Relaxed structures from a DFT study of a free-standing (001) film of 6 cation layers cut from polar orthorhombic (Pca21) Hf0.5Zr0.5O2; polar axis c, Hf and Zr in alternate planes, at -1.5% biaxial strain, bare, faces named by its polarization as cut

They can include metastable forms, forms that only their symmetry keeps from distorting, and reference structures, such as a clean host or a free molecule. Many lattices were held, and may come from another functional. Learned potentials proposed many of the starting structures, and made any amorphous part.

A bulk crystal (Hf0.5Zr0.5O2), relaxed in r2SCAN+rVV10 with the lattice of the film's plane held:
{"group": "P2_1", "cell": {"a": 4.963, "b": 5.112, "c": 5.17, "beta": 90.02}, "sites": [["Hf", "2a", 0.2701, 0.2555, 0.9672], ["O", "2a", 0.0723, 0.8921, 0.8714], ["O", "2a", 0.0781, 0.3866, 0.6294], ["O", "2a", 0.4558, 0.0057, 0.236], ["O", "2a", 0.457, 0.5055, 0.2599], ["Zr", "2a", 0.2676, 0.7567, 0.5325]]}

A film (6 Hf, 24 O and 6 Zr atoms), relaxed in r2SCAN+rVV10:
36
Lattice="4.9625 0 0 -0.0016 5.1701 0 0 0 29.2" pbc="T T F"
O 2.299 0.856 6.993
O 4.926 3.443 7.185
Zr 3.506 2.161 7.93
Hf 1.146 4.781 8.099
O 4.74 0.879 8.814
O 2.537 3.616 9.044
O 2.333 1.046 9.549
O 0.066 3.621 9.899
Hf 3.741 5.106 10.522
Zr 1.419 2.439 10.809
O 0.413 0.678 11.452
O 2.703 3.876 11.817
O 2.86 1.283 12.073
O 0.516 3.021 12.628
Hf 1.373 5.063 13.105
Zr 3.664 2.636 13.446
O 4.504 4.907 13.919
O 2.106 1.254 14.538
O 2.343 3.854 14.648
O 4.506 2.05 15.222
Hf 3.596 0.092 15.719
Zr 1.313 2.61 16.064
O 0.317 4.52 16.562
O 2.665 1.348 17.089
O 2.622 3.929 17.36
O 0.308 1.847 17.8
Hf 1.288 0.066 18.352
Zr 3.63 2.629 18.693
O 4.684 4.375 19.262
O 2.339 1.305 19.623
O 2.346 3.887 20.153
O 4.719 1.676 20.423
Hf 3.646 0.085 21.063
Zr 1.258 2.592 21.307
O 4.926 4.042 21.997
O 2.425 1.257 22.207

A film (6 Hf, 24 O and 6 Zr atoms), relaxed in r2SCAN+rVV10:
36
Lattice="4.9625 0 0 -0.0016 5.1701 0 0 0 29.5" pbc="T T F"
O 0.897 1.095 7.015
O 3.103 3.64 7.336
Zr 4.659 2.407 7.916
Hf 1.994 5.051 8.207
O 3.475 1.107 8.744
O 0.456 3.937 9.114
O 0.879 1.388 9.617
O 2.771 4.261 10.117
Hf 4.404 0.24 10.555
Zr 1.622 2.829 10.921
O 3.216 1.64 11.358
O 0.073 3.926 11.891
O 0.566 1.249 12.242
O 2.371 3.538 12.832
Zr 4.012 2.372 13.22
Hf 1.204 4.969 13.616
O 2.843 0.937 14.007
O 4.65 3.865 14.594
O 0.191 1.324 14.905
O 1.998 4.252 15.492
Hf 3.638 0.22 15.883
Zr 0.829 2.817 16.279
O 2.47 1.652 16.666
O 4.275 3.94 17.257
O 4.768 1.262 17.607
O 1.624 3.549 18.142
Zr 3.219 2.359 18.578
Hf 0.435 4.948 18.944
O 2.067 0.929 19.38
O 3.959 3.802 19.883
O 4.38 1.255 20.384
O 1.36 4.085 20.757
Hf 2.84 0.143 21.292
Zr 0.171 2.787 21.583
O 1.731 1.554 22.161
O 3.938 4.101 22.485

A film (6 Hf, 24 O and 6 Zr atoms), relaxed in r2SCAN+rVV10:
36
Lattice="4.9625 0 0 -0.0016 5.1701 0 0 0 29.3" pbc="T T F"
O 2.198 4.454 6.999
O 4.694 1.692 7.146
Zr 3.456 3.16 7.85
Hf 0.992 0.476 8.118
O 2.228 1.927 8.748
O 4.822 4.124 9.012
O 2.332 4.428 9.634
O 0.002 1.391 9.866
Zr 1.259 2.906 10.504
Hf 3.759 0.109 10.839
O 2.489 1.612 11.446
O 4.826 3.757 11.771
O 2.359 4.086 12.256
O 4.71 1.042 12.538
Zr 3.399 2.514 13.188
Hf 0.942 4.916 13.509
O 2.239 1.191 14.194
O 4.779 3.453 14.444
O 2.284 3.67 14.894
O 4.909 0.79 15.153
Zr 1.208 2.151 15.979
Hf 3.693 4.617 16.008
O 2.475 0.811 16.843
O 0.135 3.632 17.076
O 2.599 3.474 17.578
O 0.156 1.149 17.771
Hf 1.455 4.921 18.506
Zr 3.963 2.469 18.774
O 2.668 1.023 19.482
O 0.054 3.991 19.668
O 2.545 3.743 20.328
O 4.956 1.475 20.51
Hf 3.693 0.062 21.204
Zr 1.198 2.73 21.445
O 2.452 1.293 22.181
O 4.909 4.028 22.301

A film (6 Hf, 24 O and 6 Zr atoms), relaxed in r2SCAN+rVV10:
36
Lattice="4.9625 0 0 -0.0016 5.1701 0 0 0 29.4" pbc="T T F"
O 0.221 4.864 6.99
O 2.693 2.079 7.174
Zr 3.918 3.578 7.843
Hf 1.416 0.874 8.136
O 0.192 2.35 8.722
O 2.531 4.496 9.031
O 0.049 4.836 9.621
O 2.358 1.745 9.921
Zr 1.128 3.312 10.494
Hf 3.598 0.48 10.868
O 4.826 2.032 11.388
O 2.545 4.088 11.814
O 0.066 4.479 12.242
O 2.718 1.343 12.627
Zr 3.974 2.905 13.165
Hf 1.498 0.043 13.562
O 0.265 1.609 14.062
O 2.553 3.662 14.515
O 0.067 4.06 14.903
O 2.373 0.916 15.308
Zr 1.118 2.472 15.84
Hf 3.589 4.78 16.235
O 4.834 1.173 16.753
O 2.526 3.247 17.172
O 0.045 3.631 17.603
O 2.707 0.502 17.976
Zr 3.972 2.028 18.539
Hf 1.478 4.383 18.896
O 0.245 0.75 19.479
O 2.595 2.919 19.79
O 0.115 3.198 20.374
O 2.427 0.189 20.64
Zr 1.188 1.623 21.315
Hf 3.642 4.09 21.486
O 4.869 0.376 22.219
O 2.443 2.813 22.41

A film (6 Hf, 24 O and 6 Zr atoms), relaxed in r2SCAN+rVV10:
36
Lattice="4.9625 0 0 -0.0016 5.1701 0 0 0 29.3" pbc="T T F"
O 0.148 4.245 7.013
O 2.615 1.499 7.134
Zr 3.86 2.946 7.866
Hf 1.367 0.277 8.115
O 0.12 1.706 8.775
O 2.504 3.941 9.01
O 0.032 4.21 9.649
O 2.376 1.215 9.839
Zr 1.099 2.693 10.534
Hf 3.564 5.091 10.818
O 4.835 1.389 11.483
O 2.494 3.606 11.768
O 0.006 3.847 12.255
O 2.527 0.937 12.474
Zr 3.889 2.31 13.212
Hf 1.401 4.775 13.47
O 4.876 0.813 14.186
O 2.64 3.455 14.438
O 0.159 3.457 14.865
O 2.394 0.809 15.119
Hf 3.883 4.775 15.835
Zr 1.408 2.307 16.09
O 0.048 0.935 16.834
O 2.493 3.838 17.047
O 0.02 3.601 17.534
O 2.362 1.379 17.816
Hf 1.096 5.08 18.486
Zr 3.593 2.677 18.765
O 4.872 1.207 19.466
O 2.528 4.197 19.65
O 0.037 3.931 20.291
O 2.613 1.692 20.524
Hf 3.861 0.263 21.188
Zr 1.39 2.93 21.434
O 0.146 1.487 22.169
O 2.642 4.23 22.287
